Relaxed surfaces of Cd3HgF4Cl4 (P-3m1)

Miller indices refer to the conventional cell with roughly a = 3.9 Å, c = 17.6 Å. A slab's termination, or an adsorbate's site, needn't be the most stable one. Unless it was free, the lattice is the bulk crystal's, which may come from another functional.

A (0001) slab (3 Cd, 4 Cl, 4 F and 1 Hg atoms), relaxed in r2SCAN+rVV10 with the first 4 atoms held:
12
Lattice="3.8512 0 0 -1.9256 3.3352 0 0 0 29.0701" pbc="T T F"
F 0 2.223 12.42
F 0 0 13.922
Cd 0 2.223 14.734
Cl 1.926 1.112 16.096
Cl 0 2.223 7.186
Cd 1.926 1.112 8.572
F 0 0 9.375
F 1.926 1.112 10.88
Cd 0 0 11.649
Cl 0 2.223 19.027
Hg 0 0 20.518
Cl 1.926 1.112 22.014

A (0001) slab (6 Cd, 8 Cl, 8 F and 2 Hg atoms), relaxed in r2SCAN+rVV10 with the first 14 atoms held:
24
Lattice="3.8512 0 0 -1.9256 3.3352 0 0 0 46.616" pbc="T T F"
F 0 0 13.922
Cd 0 2.223 14.734
Cl 1.926 1.112 16.096
Cl 0 2.223 18.952
Hg 0 0 20.416
Cl 1.926 1.112 21.88
Cl 0 2.223 24.736
Cd 1.926 1.112 26.098
F 0 0 26.911
F 1.926 1.112 28.413
Cd 0 0 29.189
F 0 2.223 29.965
F 0 0 31.467
Cd 0 2.223 32.28
Cl 0 2.223 7.19
Cd 1.926 1.112 8.576
F 0 0 9.379
F 1.926 1.112 10.884
Cd 0 0 11.652
F 0 2.223 12.424
Cl 1.926 1.112 33.661
Cl 0 2.223 36.582
Hg 0 0 38.074
Cl 1.926 1.112 39.57
